Relaxed structures: In0.375Ga0.625As/In0.1875Ga0.8125As on In0.125Al0.875As(001)

Each layer is strained to the substrate's lattice, and an alloy is one quasirandom cell.

Bulk In0.1875Ga0.8125As, strained in its (001) plane (In0.1875Ga0.8125As), relaxed in r2SCAN+rVV10:
{"group": "Pmm2", "cell": {"a": 8.086, "b": 8.086, "c": 11.498}, "sites": [["As", "2e", 0.2374, 0, 0.6928], ["As", "2e", 0.2483, 0, 0.1849], ["As", "2f", 0.2371, 0.5, 0.1924], ["As", "2f", 0.2391, 0.5, 0.6947], ["As", "2g", 0, 0.2483, 0.4398], ["As", "2g", 0, 0.2502, 0.942], ["As", "2h", 0.5, 0.2392, 0.9303], ["As", "2h", 0.5, 0.2499, 0.4222], ["Ga", "1a", 0, 0, 0.0627], ["Ga", "1a", 0, 0, 0.5632], ["Ga", "1b", 0, 0.5, 0.0634], ["Ga", "1b", 0, 0.5, 0.5636], ["Ga", "1c", 0.5, 0, 0.0612], ["Ga", "4i", 0.2435, 0.2478, 0.3101], ["Ga", "4i", 0.2438, 0.2482, 0.8149], ["In", "1c", 0.5, 0, 0.5623], ["In", "1d", 0.5, 0.5, 0.0625], ["In", "1d", 0.5, 0.5, 0.5623]]}

A superlattice of the two layers (48 As, 35 Ga and 13 In atoms), relaxed in r2SCAN:
96
Lattice="8.0865 0 0 0 8.0865 0 0 0 34.979" pbc="T T T"
Ga 0 4.092 0.65
Ga 4.043 4.079 0.689
Ga 4.043 8.04 0.664
In 0 8.057 0.709
As 2.016 4.133 2.067
As 6.071 4.133 2.067
As 2.14 7.99 2.183
As 5.946 7.99 2.183
In 2.063 2.056 3.634
In 6.024 2.056 3.634
Ga 2.058 6.022 3.626
Ga 6.029 6.022 3.626
As 0 6.057 4.982
As 4.043 5.956 5.105
As 0 2.01 5.17
As 4.043 2.128 5.293
In 0 4.084 6.695
Ga 4.043 4.086 6.705
In 0 8.029 6.7
In 4.043 8.041 6.7
As 2.124 4.064 8.215
As 5.962 4.064 8.216
As 2.022 8.079 8.329
As 6.064 8.079 8.329
Ga 2.056 2.06 9.665
Ga 6.03 2.06 9.665
Ga 2.056 6.038 9.662
Ga 6.03 6.038 9.662
As 0 2.136 11.027
As 0 5.963 10.983
As 4.043 2.015 11.14
As 4.043 6.07 11.096
Ga 0 4.082 12.514
Ga 4.043 4.072 12.506
In 0 8.066 12.502
Ga 4.043 8.052 12.547
As 2.034 4.126 13.906
As 6.053 4.126 13.906
As 2.103 7.996 14.026
As 5.983 7.996 14.026
In 2.053 2.057 15.482
In 6.033 2.057 15.482
Ga 2.051 6.019 15.461
Ga 6.035 6.019 15.461
As 0 5.966 16.84
As 4.043 6.037 16.932
As 0 2.121 17.041
As 4.043 2.029 17.13
Ga 0 4.094 18.443
Ga 4.043 4.083 18.437
In 0 8.033 18.436
Ga 4.043 8.035 18.408
As 2.041 4.074 19.854
As 6.046 4.074 19.854
As 2.135 8.058 19.919
As 5.951 8.058 19.919
Ga 2.076 2.035 21.257
Ga 6.011 2.035 21.257
Ga 2.076 6.052 21.311
Ga 6.01 6.052 21.311
As 0 2.02 22.556
As 0 6.066 22.595
As 4.043 2.032 22.762
As 4.043 6.054 22.798
In 0 0.01 24.19
Ga 4.043 0.006 24.205
In 0 4.033 24.191
Ga 4.043 4.036 24.196
As 2.112 0.003 25.714
As 5.975 0.003 25.714
As 2.127 4.039 25.695
As 5.959 4.039 25.695
Ga 2.076 2.032 27.1
Ga 6.011 2.032 27.1
Ga 2.075 6.053 27.1
Ga 6.011 6.053 27.1
As 0 2.107 28.414
As 0 5.98 28.425
As 4.043 2.011 28.57
As 4.043 6.076 28.578
In 0 0.007 29.941
Ga 0 4.036 29.917
Ga 4.043 0.007 29.999
Ga 4.043 4.037 29.95
As 2.026 4.031 31.344
As 6.06 4.031 31.344
As 2.1 0.015 31.47
As 5.987 0.015 31.47
Ga 2.048 2.061 32.833
Ga 6.038 2.061 32.833
Ga 2.048 6.03 32.775
Ga 6.039 6.03 32.775
As 0 5.992 34.114
As 0 2.11 34.197
As 4.043 6.039 34.206
As 4.043 2.039 34.29
